Relaxed surfaces of TaNiPd4Au4 (Cmmm)

Miller indices refer to the conventional cell with roughly a = 3.9 Å, b = 20.0 Å, c = 3.9 Å. A slab's termination, or an adsorbate's site, needn't be the most stable one. Unless it was free, the lattice is the bulk crystal's, which may come from another functional.

A (010) slab (4 Au, 1 Ni, 4 Pd and 1 Ta atoms), relaxed in RPBE:
10
Lattice="4.0271 0 0 0 4.0262 0 0 0 22.9238" pbc="T T F"
Au 0 0 7.448
Au 2.014 2.013 7.584
Pd 2.014 0 9.658
Pd 0 2.013 9.658
Ta 0 0 11.462
Ni 2.014 2.013 11.462
Pd 2.014 0 13.265
Pd 0 2.013 13.266
Au 2.014 2.013 15.34
Au 0 0 15.476

A (010) slab with CO added as an adsorbate (8 Au, 1 C, 2 Ni, 1 O, 8 Pd and 2 Ta atoms), relaxed in RPBE with the first 12 atoms held:
22
Lattice="4.0271 4.0262 0 -4.0271 4.0262 0 0 0 22.9238" pbc="T T F"
Au 0 0 6.198
Au 0 4.026 6.198
Au -2.014 2.013 6.334
Au 2.014 2.013 6.334
Pd 0 2.013 8.408
Pd -2.014 4.026 8.408
Pd 2.014 4.026 8.408
Pd 0 6.039 8.408
Ta 0 0 10.212
Ni -2.014 2.013 10.212
Ni 2.014 2.013 10.212
Ta 0 4.026 10.212
Pd 0.021 2.013 12.017
Pd -2.014 4.047 12.017
Pd 2.013 4.005 12.017
Pd -0.021 6.039 12.017
Au -2.013 2.013 14.064
Au 0 0 14.163
Au 2.013 2.013 14.249
Au 0 4.026 14.163
C 2.016 2.019 16.285
O 2.018 2.025 17.433

A (010) slab with CO added as an adsorbate (8 Au, 1 C, 2 Ni, 1 O, 8 Pd and 2 Ta atoms), relaxed in RPBE with the first 12 atoms held:
22
Lattice="4.0271 4.0262 0 -4.0271 4.0262 0 0 0 22.9238" pbc="T T F"
Au 0 0 6.198
Au 0 4.026 6.198
Au -2.014 2.013 6.334
Au 2.014 2.013 6.334
Pd 0 2.013 8.408
Pd -2.014 4.026 8.408
Pd 2.014 4.026 8.408
Pd 0 6.039 8.408
Ta 0 0 10.212
Ni -2.014 2.013 10.212
Ni 2.014 2.013 10.212
Ta 0 4.026 10.212
Pd 0.013 2.008 11.999
Pd -1.999 4.045 12.031
Pd 2.019 4.013 11.999
Pd -0.019 6.024 12.031
Au -2.001 2 14.049
Au -4.003 4.002 14.172
Au -1.935 5.961 14.191
Au 0.018 4.008 14.389
C 1.21 2.817 15.877
O 1.151 2.875 17.037
